Relaxed structures: F-43m GaN(110) on Cmcm Sr2Ta2O7(010)

3 cells of GaN(110) on 2 of Sr2Ta2O7(010), with [1-1-2] along [001]; the film is strained by +3.3% and +1.6% in the plane and −1.1% along its normal. The learned potential PET-MAD placed the film on the substrate, for up to three pairs of terminations. DFT then relaxed up to 6 Å on each side of the interface, with the rest of the substrate held and the rest of the film rigid, and the same atoms of each slab alone.

The interface (36 Ga, 36 N, 56 O, 16 Sr and 16 Ta atoms), relaxed in r2SCAN+rVV10:
160
Lattice="0 5.6893 0 -7.9098 0 0 0 0 57.6" pbc="T T F"
O -5.931 2.858 6.682
O -1.976 2.858 6.682
O -5.932 5.657 6.694
O -1.977 5.657 6.694
Sr -3.955 4.257 7.187
Sr 0 4.257 7.187
Ta -5.931 1.418 7.801
Ta -1.976 1.418 7.801
O -3.955 1.422 8.164
O 0 1.422 8.164
O -5.933 0.03 9.531
O -1.978 0.03 9.531
O -5.935 2.824 9.523
O -1.98 2.824 9.523
Sr -7.904 1.424 10.767
Sr -3.95 1.424 10.767
Ta -5.928 4.268 10.755
Ta -1.973 4.268 10.755
O -3.955 4.267 10.963
O 0 4.267 10.963
O -5.932 0 12.245
O -1.977 0 12.245
O -5.932 2.845 12.245
O -1.977 2.845 12.245
O -3.955 1.422 13.526
O 0 1.422 13.526
Ta -5.932 1.422 13.742
Ta -1.977 1.422 13.742
Sr -3.955 4.267 13.7
Sr 0 4.267 13.7
O -5.932 2.893 14.95
O -1.977 2.893 14.95
O -5.932 5.641 14.95
O -1.977 5.641 14.95
O -3.955 4.267 16.309
O 0 4.267 16.309
Ta -5.932 4.267 16.596
Ta -1.977 4.267 16.596
O -5.932 2.907 17.867
O -1.977 2.907 17.867
O -5.932 5.627 17.867
O -1.977 5.627 17.867
Sr -3.955 1.422 18.033
Sr 0 1.422 18.033
Sr -5.932 4.267 20.049
Sr -1.977 4.267 20.049
O -3.955 0.062 20.215
O 0 0.062 20.215
O -3.955 2.783 20.215
O 0 2.783 20.215
Ta -3.955 1.422 21.487
Ta 0 1.422 21.487
O -5.932 1.422 21.773
O -1.977 1.422 21.773
O -3.955 0.048 23.133
O 0 0.048 23.133
O -3.955 2.796 23.133
O 0 2.796 23.133
Ta -3.955 4.267 24.341
Ta 0 4.267 24.341
Sr -5.932 1.422 24.383
Sr -1.977 1.422 24.383
O -5.932 4.267 24.556
O -1.977 4.267 24.556
O -3.955 0 25.837
O 0 0 25.837
O -3.955 2.845 25.837
O 0 2.845 25.837
O -5.926 1.513 27.124
O -1.979 1.298 27.157
Ta -7.901 1.411 27.339
Ta -3.949 1.422 27.341
Sr -5.926 4.244 27.292
Sr -1.946 4.288 27.274
O -3.839 3.001 28.427
O -0.113 2.955 28.44
O -7.734 0.004 28.596
O -4.13 0.093 28.696
O -5.903 3.884 29.876
O -1.978 4.54 29.964
Ta -7.876 4.141 30.22
Ta -3.918 4.112 30.214
Sr -5.866 1.393 30.887
O -3.671 2.578 31.13
O -0.147 2.604 31.185
O -7.654 5.483 31.443
Sr -1.912 0.945 31.469
O -4.277 5.293 31.659
N -5.2 1.645 33.624
Ga -4.357 5.613 33.635
N -2.439 5.533 33.73
N -7.771 3.563 33.827
Ga -7.005 1.896 33.986
Ga -1.665 3.856 33.971
Ga -4.467 2.665 35.132
N -2.507 2.654 35.228
N -5.086 4.546 35.15
Ga -7.042 4.598 35.243
N -7.765 0.739 35.303
Ga -1.81 0.809 35.263
N -5.104 1.712 36.783
N -7.738 3.614 36.85
Ga -1.805 3.634 36.846
Ga -4.443 5.518 36.77
N -2.474 5.504 36.831
Ga -7.073 1.744 36.867
N -7.748 0.758 38.4
Ga -1.811 0.779 38.389
Ga -4.448 2.673 38.359
N -2.474 2.652 38.385
Ga -7.074 4.579 38.394
N -5.102 4.558 38.361
Ga -7.08 1.729 39.95
N -5.106 1.711 39.95
N -7.743 3.607 39.95
Ga -1.806 3.625 39.95
Ga -4.443 5.522 39.95
N -2.47 5.504 39.95
N -7.743 0.763 41.522
Ga -1.806 0.781 41.522
Ga -4.443 2.677 41.522
N -2.47 2.659 41.522
Ga -7.08 4.574 41.522
N -5.106 4.556 41.522
Ga -7.08 1.729 43.093
N -5.106 1.711 43.093
N -7.743 3.607 43.093
Ga -1.806 3.625 43.093
Ga -4.443 5.522 43.093
N -2.47 5.504 43.093
N -7.743 0.763 44.665
Ga -1.806 0.781 44.665
Ga -4.443 2.677 44.665
N -2.47 2.659 44.665
Ga -7.08 4.574 44.665
N -5.106 4.556 44.665
Ga -7.08 1.729 46.237
N -5.106 1.711 46.237
N -7.743 3.607 46.237
Ga -1.806 3.625 46.237
Ga -4.443 5.522 46.237
N -2.47 5.504 46.237
N -7.736 0.77 47.807
Ga -1.8 0.789 47.78
Ga -4.436 2.685 47.78
N -2.462 2.667 47.807
Ga -7.073 4.581 47.78
N -5.099 4.563 47.807
Ga -7.066 1.744 49.423
N -5.11 1.7 49.385
N -7.747 3.596 49.385
Ga -1.793 3.641 49.423
Ga -4.429 5.537 49.423
N -2.474 5.492 49.385
Ga -1.676 0.969 50.704
Ga -4.312 2.866 50.704
Ga -6.949 4.762 50.704
N -7.761 0.727 50.919
N -2.488 2.624 50.919
N -5.125 4.52 50.919

The slab of Cmcm Sr2Ta2O7(010) alone (56 O, 16 Sr and 16 Ta atoms), relaxed in r2SCAN+rVV10:
88
Lattice="0 5.6893 0 -7.9098 0 0 0 0 38.4" pbc="T T F"
O -5.931 2.858 6.812
O -1.976 2.858 6.812
O -5.932 5.657 6.824
O -1.977 5.657 6.824
Sr -3.955 4.257 7.317
Sr 0 4.257 7.317
Ta -5.931 1.418 7.931
Ta -1.976 1.418 7.931
O -3.955 1.422 8.294
O 0 1.422 8.294
O -5.933 0.03 9.661
O -1.978 0.03 9.661
O -5.935 2.824 9.652
O -1.98 2.824 9.652
Sr -7.904 1.424 10.897
Sr -3.95 1.424 10.897
Ta -5.928 4.268 10.885
Ta -1.973 4.268 10.885
O -3.955 4.267 11.093
O 0 4.267 11.093
O -5.932 0 12.375
O -1.977 0 12.375
O -5.932 2.845 12.375
O -1.977 2.845 12.375
O -3.955 1.422 13.656
O 0 1.422 13.656
Sr -3.955 4.267 13.83
Sr 0 4.267 13.83
Ta -5.932 1.422 13.871
Ta -1.977 1.422 13.871
O -5.932 2.893 15.08
O -1.977 2.893 15.08
O -5.932 5.641 15.08
O -1.977 5.641 15.08
O -3.955 4.267 16.439
O 0 4.267 16.439
Ta -5.932 4.267 16.726
Ta -1.977 4.267 16.726
O -5.932 2.907 17.997
O -1.977 2.907 17.997
O -5.932 5.627 17.997
O -1.977 5.627 17.997
Sr -3.955 1.422 18.163
Sr 0 1.422 18.163
Sr -5.932 4.267 20.179
Sr -1.977 4.267 20.179
O -3.955 0.062 20.345
O 0 0.062 20.345
O -3.955 2.783 20.345
O 0 2.783 20.345
Ta -3.955 1.422 21.616
Ta 0 1.422 21.616
O -5.932 1.422 21.903
O -1.977 1.422 21.903
O -3.955 0.048 23.262
O 0 0.048 23.262
O -3.955 2.796 23.262
O 0 2.796 23.262
Sr -5.932 1.422 24.512
Sr -1.977 1.422 24.512
Ta -3.955 4.267 24.471
Ta 0 4.267 24.471
O -5.932 4.267 24.686
O -1.977 4.267 24.686
O -3.955 0 25.967
O 0 0 25.967
O -3.955 2.845 25.967
O 0 2.845 25.967
O -5.932 1.443 27.264
O -1.977 1.426 27.262
Sr -5.931 4.269 27.444
Sr -1.977 4.273 27.444
Ta -3.954 1.428 27.459
Ta 0 1.428 27.459
O -7.9 5.611 28.625
O -3.964 5.611 28.625
O -3.942 2.824 28.741
O -0.013 2.824 28.741
O -5.933 4.263 30.041
O -1.978 4.306 30.04
Ta -3.955 4.362 30.399
Ta 0 4.362 30.399
Sr -5.933 1.612 31.105
Sr -1.977 1.59 31.078
O -7.9 0.161 31.45
O -3.964 0.161 31.45
O -3.943 2.979 31.594
O -0.012 2.979 31.594

The strained slab of F-43m GaN(110) alone (36 Ga and 36 N atoms), relaxed in r2SCAN+rVV10:
72
Lattice="0 5.6893 0 -7.9098 0 0 0 0 30.24" pbc="T T F"
N -5.126 1.675 6.509
N -7.763 3.571 6.509
N -2.49 5.467 6.509
Ga -4.315 0.018 6.72
Ga -6.952 1.915 6.72
Ga -1.679 3.811 6.72
N -7.751 0.745 8.044
Ga -1.796 0.791 8.009
N -2.478 2.641 8.044
Ga -4.433 2.687 8.009
N -5.114 4.537 8.044
Ga -7.07 4.584 8.009
Ga -7.076 1.732 9.645
N -5.103 1.712 9.626
N -7.74 3.608 9.626
Ga -1.803 3.628 9.645
Ga -4.44 5.525 9.645
N -2.466 5.504 9.626
N -7.745 0.756 11.195
Ga -1.809 0.777 11.189
Ga -4.445 2.674 11.189
N -2.472 2.653 11.195
N -5.109 4.549 11.195
Ga -7.082 4.57 11.189
Ga -7.08 1.727 12.76
N -5.107 1.709 12.76
N -7.743 3.605 12.76
Ga -1.807 3.623 12.76
Ga -4.444 5.519 12.76
N -2.47 5.502 12.76
N -7.743 0.76 14.332
Ga -1.807 0.778 14.332
Ga -4.444 2.675 14.332
N -2.47 2.657 14.332
Ga -7.08 4.571 14.332
N -5.107 4.553 14.332
Ga -7.08 1.727 15.904
N -5.107 1.709 15.904
N -7.743 3.605 15.904
Ga -1.807 3.623 15.904
Ga -4.444 5.519 15.904
N -2.47 5.502 15.904
N -7.743 0.76 17.476
Ga -1.807 0.778 17.476
Ga -4.444 2.675 17.476
N -2.47 2.657 17.476
Ga -7.08 4.571 17.476
N -5.107 4.553 17.476
Ga -7.08 1.727 19.048
N -5.107 1.709 19.048
N -7.743 3.605 19.048
Ga -1.807 3.623 19.048
Ga -4.444 5.519 19.048
N -2.47 5.502 19.048
N -7.736 0.768 20.617
Ga -1.8 0.786 20.591
Ga -4.437 2.683 20.591
N -2.463 2.664 20.617
Ga -7.074 4.579 20.591
N -5.1 4.561 20.617
Ga -7.067 1.742 22.233
N -5.111 1.697 22.195
N -7.747 3.594 22.195
Ga -1.793 3.639 22.233
Ga -4.43 5.535 22.233
N -2.474 5.49 22.195
Ga -1.676 0.967 23.515
Ga -4.313 2.864 23.515
Ga -6.95 4.76 23.515
N -7.762 0.725 23.73
N -2.489 2.621 23.73
N -5.125 4.518 23.73
